Relaxed surfaces of CdOsO4 (Cmmm)

Miller indices refer to the conventional cell with roughly a = 6.9 Å, b = 6.7 Å, c = 3.3 Å. A slab's termination, or an adsorbate's site, needn't be the most stable one. Unless it was free, the lattice is the bulk crystal's, which may come from another functional.

A (311) slab (6 Cd, 24 O and 6 Os atoms), relaxed in r2SCAN:
36
Lattice="5.7958 0 0 -2.2294 7.186 0 0 0 24.5107" pbc="T T F"
O 0.957 5.816 6.262
O 1.846 3.688 7.745
Os 0.994 5.409 7.891
Cd 1.472 1.613 8.006
O 5.174 1.03 8.164
O 2.765 0.035 8.604
O -0.354 4.777 8.918
O 2.496 5.768 8.972
Cd 3.461 3.781 9.38
Os 4.582 0.414 9.715
O 1.718 2.455 10.116
O 4.735 2.322 10.379
O 0.381 0.403 10.751
Cd -0.516 5.872 11.117
O 1.312 7.174 11.088
Os 0.565 2.356 11.458
O 3.329 4.76 11.572
O 0.751 4.221 11.871
O 2.274 2.426 12.64
O -0.305 1.886 12.939
Os 2.459 4.29 13.052
Cd 3.54 0.775 13.394
O -0.517 6.659 13.422
O 2.643 6.243 13.76
O 4.085 4.325 14.131
O 1.306 4.191 14.395
Os -1.558 6.233 14.796
Cd -0.437 2.866 15.131
O 0.528 0.879 15.539
O 3.378 1.87 15.593
O 0.259 6.612 15.907
O 3.646 5.617 16.347
Cd 1.552 5.034 16.504
Os 2.03 1.238 16.62
O 1.178 2.959 16.765
O 2.067 0.83 18.249

A (010) slab (5 Cd, 20 O and 5 Os atoms), relaxed in r2SCAN:
30
Lattice="3.2024 0 0 0 6.8549 0 0 0 30.406" pbc="T T F"
O 0 0 7.131
Os 1.601 0 8.274
O 1.601 1.838 8.265
O 1.601 5.017 8.265
Cd 0 3.427 8.476
O 0 0 9.503
O 0 3.427 10.644
Cd 0 0 11.743
O 1.601 1.64 11.808
Os 1.601 3.427 11.839
O 1.601 5.215 11.808
O 0 3.427 13.03
O 0 0 13.988
Os 1.601 0 15.203
O 1.601 1.784 15.203
Cd 0 3.427 15.203
O 1.601 5.071 15.203
O 0 0 16.418
O 0 3.427 17.376
O 1.601 1.64 18.598
Os 1.601 3.427 18.567
O 1.601 5.215 18.598
Cd 0 0 18.663
O 0 3.427 19.762
O 0 0 20.903
Cd 0 3.427 21.93
Os 1.601 0 22.132
O 1.601 1.838 22.141
O 1.601 5.017 22.141
O 0 0 23.275

A (021) slab (10 Cd, 40 O and 10 Os atoms), relaxed in r2SCAN with the first 22 atoms held:
60
Lattice="6.8549 0 0 0 9.3475 0 0 0 25.2171" pbc="T T F"
Cd 3.427 1.909 11.03
Cd 0 6.583 11.03
O 0 1.032 11.855
O 3.427 5.705 11.855
Os 0 3.006 12.196
O 1.784 3.006 12.196
O 5.071 3.006 12.196
O 1.643 7.68 12.196
Os 3.427 7.68 12.196
O 5.212 7.68 12.196
O 3.427 0.307 12.537
O 0 4.981 12.537
Cd 3.427 4.103 13.362
Cd 0 8.777 13.362
O 0 3.226 14.188
O 3.427 7.9 14.188
O 1.643 0.527 14.528
Os 3.427 0.527 14.528
O 5.212 0.527 14.528
Os 0 5.201 14.528
O 1.784 5.201 14.528
O 5.071 5.201 14.528
O 2.927 3.795 6.009
O 6.355 8.469 6.008
O 5.47 3.528 7.208
O 2.043 8.203 7.209
Os 3.733 3.446 7.461
Os 0.306 8.119 7.461
O 3.387 1.746 7.688
O 6.816 6.42 7.688
O 0.061 0.624 7.963
O 3.488 5.297 7.963
Cd 0.011 4.386 8.711
Cd 3.442 9.06 8.71
O 3.461 3.533 9.432
O 0.035 8.207 9.432
O 1.822 0.743 9.941
O 5.042 0.747 9.875
Os 0.007 0.819 9.863
O 1.614 5.42 9.875
O 5.248 5.418 9.941
Os 3.433 5.493 9.863
O 0.009 2.77 10.194
O 3.435 7.444 10.194
O 3.427 2.548 14.985
O 0 7.222 14.985
Cd 0.068 1.657 15.665
Cd 3.359 6.331 15.665
O 3.379 0.733 16.537
O 0.053 5.407 16.537
Os 3.128 2.669 16.837
Os 0.302 7.343 16.836
O 3.529 4.546 16.897
O 6.756 9.221 16.898
O 1.491 2.654 17.383
O 1.94 7.329 17.381
Cd 4.869 0.009 17.921
Cd 5.416 4.683 17.92
O 4.574 2.486 17.987
O 5.711 7.159 17.986

A (311) slab (6 Cd, 24 O and 6 Os atoms), relaxed in r2SCAN:
36
Lattice="5.7958 0 0 -2.2294 7.186 0 0 0 26.1538" pbc="T T F"
O 4.543 0.982 7.105
O 2.372 5.74 8.227
Os 4.61 0.349 8.67
Cd 3.43 3.982 8.728
O 1.67 2.627 8.996
O 4.752 2.394 9.314
O 0.437 0.386 9.557
O 3.323 0.157 9.918
Cd -0.575 5.889 10.348
Os 0.593 2.413 10.351
O 3.173 4.947 10.783
O 0.651 4.207 10.989
O 2.284 2.487 11.587
O -0.249 1.759 11.8
Cd 3.511 0.755 12.184
Os 2.374 4.296 12.236
O -0.497 6.547 12.535
O 2.564 6.278 12.9
O 3.999 4.321 13.254
O 1.264 4.052 13.619
Os -1.607 6.303 13.918
Cd -0.515 2.658 13.97
O 3.246 1.654 14.353
O 0.713 0.926 14.567
O 0.116 6.392 15.165
O 3.39 5.652 15.37
Os 2.403 1 15.802
Cd 1.342 4.71 15.806
O -0.326 3.256 16.236
O 2.559 3.028 16.597
O 4.04 1.019 16.84
O 1.327 0.786 17.158
Cd 3.133 6.617 17.426
Os 4.182 3.064 17.484
O 4.191 4.859 17.926
O 4.249 2.431 19.049

A (021) slab (10 Cd, 40 O and 10 Os atoms), relaxed in r2SCAN:
60
Lattice="5.7958 0 0 2.3118 11.0556 0 0 0 26.0426" pbc="T T F"
O 1.333 4.314 6.98
O 4.979 2.249 7.648
Cd 0.077 0.135 7.658
O 4.465 7.792 7.708
O 6.048 10.569 7.852
O 1.54 1.797 8.181
Os 6.364 3.396 8.154
O 7.073 8.295 8.337
Os 5.354 8.987 8.52
O 4.981 4.67 8.708
O 3.688 10.049 8.89
Cd 3.479 1.502 9.076
Cd 2.378 6.909 9.454
O 0.916 3.578 10.01
O 5.263 9.002 10.368
Os 5.044 4.732 10.603
O 6.271 6.048 10.643
O 4.116 3.182 10.679
O 2.361 0.536 10.779
Os 3.482 10.245 10.846
O 2.688 8.655 10.912
O 5.4 0.255 11.016
O 3.542 5.894 10.977
Cd 2.195 2.612 11.757
Cd 6.433 8.015 11.901
O 4.956 4.863 12.628
O 3.291 10.425 12.798
Os 5.141 0.48 13.021
O 6.15 1.964 12.964
O 2.32 4.572 12.985
Os 3.399 6.008 13.021
O 4.479 7.444 13.057
O 6.444 10.052 13.078
O 3.507 1.591 13.244
O 1.842 7.153 13.415
Cd 6.161 4.001 14.142
Cd 4.603 9.404 14.285
O 4.882 0.705 15.027
O 4.11 3.361 15.13
O 3.256 6.122 15.066
Os 3.316 1.771 15.197
O 2.125 0.424 15.263
O 6.323 5.969 15.399
Os 1.754 7.284 15.44
O 2.682 8.834 15.364
O 1.535 3.014 15.675
O 5.882 8.438 16.032
Cd 4.42 5.107 16.589
Cd 3.319 10.514 16.966
O 3.11 1.968 17.152
O 1.817 7.346 17.335
Os 1.444 3.029 17.523
O 5.521 3.721 17.705
Os 6.23 8.62 17.889
O 5.258 10.219 17.862
O 0.75 1.447 18.191
O 2.333 4.224 18.335
Cd 4.409 0.825 18.385
O 7.614 9.767 18.395
O 5.465 7.702 19.062

A (130) slab (10 Cd, 40 O and 10 Os atoms), relaxed in r2SCAN:
60
Lattice="6.4048 0 0 0 10.8313 0 0 0 25.2851" pbc="T T F"
O 0.132 10.715 7.045
O 3.023 10.672 7.033
O 4.766 8.696 7.177
O 1.543 8.453 7.769
Cd 3.37 7.361 8.125
Os 1.594 10.191 8.055
Os 4.862 10.178 8.126
O 4.749 1.134 8.527
O 1.606 0.905 9.051
O 3.342 9.672 9.267
O 6.273 9.768 9.314
O 3.314 5.727 9.354
O 6.388 5.808 9.407
Cd 3.19 2.348 9.503
Cd 6.382 2.297 9.481
O 1.571 3.817 9.788
O 4.808 3.741 10.045
Os 1.672 5.47 10.563
Os 4.939 5.478 10.557
O 1.639 7.244 10.852
O 4.74 7.183 11.09
Cd 3.203 8.844 11.402
Cd 6.388 8.761 11.376
O 3.272 1.497 11.506
O 6.323 1.529 11.514
O 0.104 5.095 11.696
O 3.182 5.057 11.701
O 1.572 10.308 11.851
O 4.81 10.218 12.17
Os 1.599 1.1 12.62
Os 4.801 1.122 12.626
O 1.608 2.837 13.062
O 4.774 2.751 13.383
O 0.021 8.005 13.524
O 3.082 7.967 13.537
O 0.076 0.72 13.74
O 3.115 0.69 13.734
Cd 0.007 4.224 13.822
Cd 3.172 4.309 13.847
O 4.851 5.878 14.144
O 1.544 5.814 14.444
Os 1.519 7.611 14.661
Os 4.656 7.578 14.689
O 4.78 9.325 15.187
O 1.616 9.249 15.45
Cd 6.403 10.708 15.745
O 3.199 7.27 15.83
Cd 3.178 10.761 15.769
O 3.079 3.25 15.886
O 0.146 3.336 15.932
O 6.289 7.355 15.882
O 4.812 1.291 16.23
O 1.551 1.082 16.764
Os 1.665 2.876 17.08
Cd 0.238 5.718 17.057
Os 4.808 2.885 17.158
O 4.759 4.634 17.331
O 1.584 4.389 17.998
O 3.351 2.407 18.188
O 6.226 2.448 18.206

A (111) slab (5 Cd, 20 O and 5 Os atoms), relaxed in r2SCAN:
30
Lattice="4.8307 0 0 0.033 5.7957 0 0 0 26.7811" pbc="T T F"
O 3.446 5.601 7.198
O 3.264 2.946 7.389
Cd 4.769 1.529 8.025
Os 2.584 4.437 8.167
O 1.029 3.623 8.581
O 1.538 0.433 8.963
O 3.259 4.764 9.885
O 3.727 1.558 10.094
Os 2.342 0.634 10.737
Cd 0.048 3.477 10.655
O 1.197 5.287 11.45
O 1.542 2.2 11.575
O 3.212 0.791 12.565
O 3.678 3.421 12.66
Os 2.399 2.411 13.391
Cd 4.831 5.309 13.391
O 1.119 1.4 14.121
O 1.586 4.03 14.216
O 3.256 2.622 15.206
O 3.634 5.33 15.331
Os 2.455 4.188 16.045
Cd 4.75 1.344 16.126
O 1.071 3.263 16.687
O 1.539 0.058 16.896
O 3.26 4.388 17.818
O 3.769 1.198 18.201
Os 2.214 0.384 18.614
Cd 0.029 3.292 18.756
O 1.533 1.875 19.392
O 1.385 5.016 19.583
